Relaxed structures: P63/mmc NbSe2(0001) on R-3m LaCuO2(11-20)

10 cells of NbSe2(0001) on 3 of LaCuO2(11-20), with [11-20] along [2-201]; the film is strained by +4.8% and +2.9% in the plane and −2.6% along its normal. The learned potential PET-MAD placed the film on the substrate, for up to three pairs of terminations. DFT then relaxed up to 6 Å on each side of the interface, with the rest of the substrate held and the rest of the film rigid, and the same atoms of each slab alone.

The interface (30 Cu, 30 La, 20 Nb, 60 O and 40 Se atoms), relaxed in r2SCAN+rVV10:
180
Lattice="3.6285 6.178 0 -14.5333 6.178 0 0 0 43.2" pbc="T T F"
La -7.262 3.089 7.081
La -1.208 3.089 7.081
La -9.687 9.267 7.081
O -1.462 0.851 7.173
O -7.027 5.321 7.167
O -0.974 5.321 7.167
Cu -11.512 6.177 7.232
Cu -5.458 6.177 7.232
Cu 0.596 6.177 7.232
O -9.942 7.029 7.173
O -3.888 7.029 7.173
O -9.453 11.498 7.167
La -8.487 6.175 8.826
La -2.433 6.175 8.826
La 3.621 6.175 8.826
O 0.127 2.484 8.877
Cu -4.239 3.084 8.905
O -8.605 3.688 8.873
O -2.551 3.688 8.873
O -8.353 8.662 8.877
O -2.299 8.662 8.877
Cu -12.718 9.262 8.905
Cu -6.664 9.262 8.905
O -11.03 9.866 8.873
O -1.347 0.663 10.809
La -7.263 3.09 10.835
La -1.21 3.09 10.835
O -7.137 5.516 10.804
O -1.083 5.516 10.804
Cu -11.508 6.178 10.801
Cu -5.454 6.178 10.801
Cu 0.6 6.178 10.801
O -9.826 6.841 10.809
O -3.772 6.841 10.809
La -9.689 9.268 10.835
O -9.562 11.694 10.804
La 0 0 12.714
O 0.139 2.431 12.714
Cu -4.24 3.089 12.714
Cu 1.814 3.089 12.714
O -8.619 3.747 12.714
O -2.565 3.747 12.714
La -8.479 6.178 12.714
La -2.425 6.178 12.714
O -8.34 8.609 12.714
O -2.286 8.609 12.714
Cu -6.665 9.267 12.714
O -11.044 9.925 12.714
O -1.352 0.657 14.63
La -7.267 3.089 14.63
La -1.213 3.089 14.63
O -7.127 5.52 14.63
O -1.073 5.52 14.63
Cu -11.506 6.178 14.63
Cu -5.452 6.178 14.63
Cu 0.601 6.178 14.63
O -9.832 6.836 14.63
O -3.778 6.835 14.63
La -9.692 9.267 14.63
O -9.553 11.698 14.63
La 0 0 16.546
O 0.139 2.432 16.546
Cu -4.24 3.089 16.546
Cu 1.814 3.089 16.546
O -8.619 3.747 16.546
O -2.565 3.747 16.546
La -8.479 6.178 16.546
La -2.425 6.178 16.546
O -8.34 8.609 16.546
O -2.286 8.609 16.546
Cu -6.665 9.267 16.546
O -11.044 9.925 16.546
O -1.352 0.657 18.462
La -7.267 3.089 18.462
La -1.213 3.089 18.462
O -7.127 5.52 18.462
O -1.073 5.52 18.462
Cu -11.506 6.178 18.462
Cu -5.452 6.178 18.462
Cu 0.601 6.178 18.462
O -9.832 6.836 18.462
O -3.778 6.835 18.462
La -9.692 9.267 18.462
O -9.553 11.698 18.462
O 0.162 2.418 20.341
Cu -4.2 3.092 20.349
O -8.295 8.594 20.325
O -2.234 8.612 20.324
O -8.591 3.735 20.381
O -2.541 3.759 20.369
La -8.498 6.168 20.373
La -2.406 6.19 20.378
La 3.61 6.177 20.386
Cu -6.624 9.242 20.371
Cu -12.704 9.253 20.367
O -11.042 9.922 20.362
La -7.149 3.133 22.328
La -1.165 3.102 22.337
O -7.125 5.613 22.308
Cu -11.511 6.215 22.29
Cu 0.574 6.191 22.343
Cu -5.471 6.259 22.263
O -9.834 6.816 22.323
O -3.794 6.843 22.279
La -9.617 9.297 22.31
O -9.55 11.764 22.302
O -1.371 0.603 22.358
O -1.105 5.579 22.357
O 0.425 2.212 23.759
O -8.123 8.438 23.848
O -8.671 3.923 23.884
O -2.066 8.353 23.887
Cu -12.585 9.231 23.875
Cu -6.579 9.266 23.903
Cu -4.154 2.994 24.006
O -2.629 3.856 23.978
O -11.049 10.069 23.97
La -8.481 6.209 24.139
La -2.55 6.141 24.155
La -10.889 12.338 24.167
Se -3.281 1.752 26.802
Se -5.101 4.84 26.838
Se -10.547 7.912 26.77
Se -8.749 11.031 26.826
Se 0.338 1.771 26.9
Se -1.444 4.848 26.924
Se 2.138 4.853 26.894
Se -6.916 7.932 26.852
Se -3.293 7.946 26.867
Se -8.729 4.82 26.985
Nb -8.777 8.925 28.447
Nb -5.054 2.744 28.472
Nb -1.533 2.72 28.508
Nb -10.598 5.943 28.502
Nb -6.866 5.918 28.531
Nb -3.323 5.897 28.507
Nb 0.355 5.963 28.527
Nb -12.308 8.891 28.478
Nb -5.116 8.854 28.54
Nb -10.539 12.057 28.507
Se 0.358 1.774 30.102
Se -8.734 4.825 30.098
Se -5.092 4.812 30.101
Se -1.469 4.837 30.088
Se 2.169 4.816 30.083
Se -10.531 7.936 30.122
Se -3.249 7.935 30.12
Se -6.964 7.954 30.127
Se -8.737 10.996 30.076
Se -3.29 1.771 30.16
Se -1.488 0.746 33.112
Se -6.938 3.835 33.112
Se -3.306 3.835 33.112
Se 0.327 3.835 33.112
Se -12.389 6.924 33.112
Se -8.756 6.924 33.112
Se -5.124 6.924 33.112
Se -1.491 6.924 33.112
Se -10.574 10.013 33.112
Se -6.942 10.013 33.112
Nb -5.122 2.812 34.711
Nb -1.489 2.812 34.711
Nb -10.572 5.901 34.711
Nb -6.94 5.901 34.711
Nb -3.307 5.901 34.711
Nb 0.325 5.901 34.711
Nb -12.39 8.99 34.711
Nb -8.758 8.99 34.711
Nb -5.125 8.99 34.711
Nb -10.576 12.079 34.711
Se -1.49 0.744 36.33
Se -6.94 3.833 36.33
Se -3.308 3.833 36.33
Se 0.325 3.833 36.33
Se -12.391 6.923 36.33
Se -8.758 6.923 36.33
Se -5.126 6.923 36.33
Se -1.494 6.923 36.33
Se -10.576 10.011 36.33
Se -6.944 10.011 36.33

The strained slab of P63/mmc NbSe2(0001) alone (20 Nb and 40 Se atoms), relaxed in r2SCAN+rVV10:
60
Lattice="3.6285 6.178 0 -14.5333 6.178 0 0 0 22.4" pbc="T T F"
Se -3.274 1.766 6.383
Se 0.357 1.76 6.376
Se -8.736 4.834 6.419
Se -5.097 4.839 6.442
Se -1.464 4.829 6.42
Se 2.163 4.84 6.435
Se -10.55 7.945 6.38
Se -6.904 7.938 6.382
Se -3.285 7.941 6.376
Se -8.73 11.009 6.435
Nb -5.11 2.711 8.037
Nb -1.458 2.733 8.035
Nb -10.541 5.936 8.036
Nb -6.949 5.926 8.037
Nb -3.258 5.937 8.036
Nb 0.321 5.931 8.037
Nb -12.377 8.904 8.037
Nb -8.737 8.89 8.036
Nb -5.097 8.921 8.036
Nb -10.552 12.113 8.037
Se -8.73 4.83 9.638
Se -5.09 4.836 9.618
Se -1.459 4.825 9.637
Se 2.17 4.837 9.624
Se -8.724 11.005 9.624
Se -3.267 1.767 9.673
Se 0.361 1.761 9.681
Se -10.545 7.946 9.677
Se -6.898 7.939 9.674
Se -3.282 7.941 9.681
Se -1.462 0.756 12.649
Se -6.912 3.845 12.649
Se -3.28 3.845 12.649
Se 0.353 3.845 12.649
Se -12.363 6.934 12.649
Se -8.73 6.934 12.649
Se -5.098 6.934 12.649
Se -1.466 6.934 12.649
Se -10.548 10.023 12.649
Se -6.916 10.023 12.649
Nb -5.096 2.822 14.247
Nb -1.463 2.822 14.247
Nb -10.546 5.911 14.247
Nb -6.914 5.911 14.247
Nb -3.282 5.911 14.247
Nb 0.351 5.911 14.247
Nb -12.364 9 14.247
Nb -8.732 9 14.247
Nb -5.1 9 14.247
Nb -10.55 12.089 14.247
Se -1.464 0.755 15.867
Se -6.914 3.844 15.867
Se -3.282 3.844 15.867
Se 0.35 3.844 15.867
Se -12.365 6.933 15.867
Se -8.732 6.933 15.867
Se -5.1 6.933 15.867
Se -1.468 6.933 15.867
Se -10.551 10.022 15.867
Se -6.918 10.022 15.867
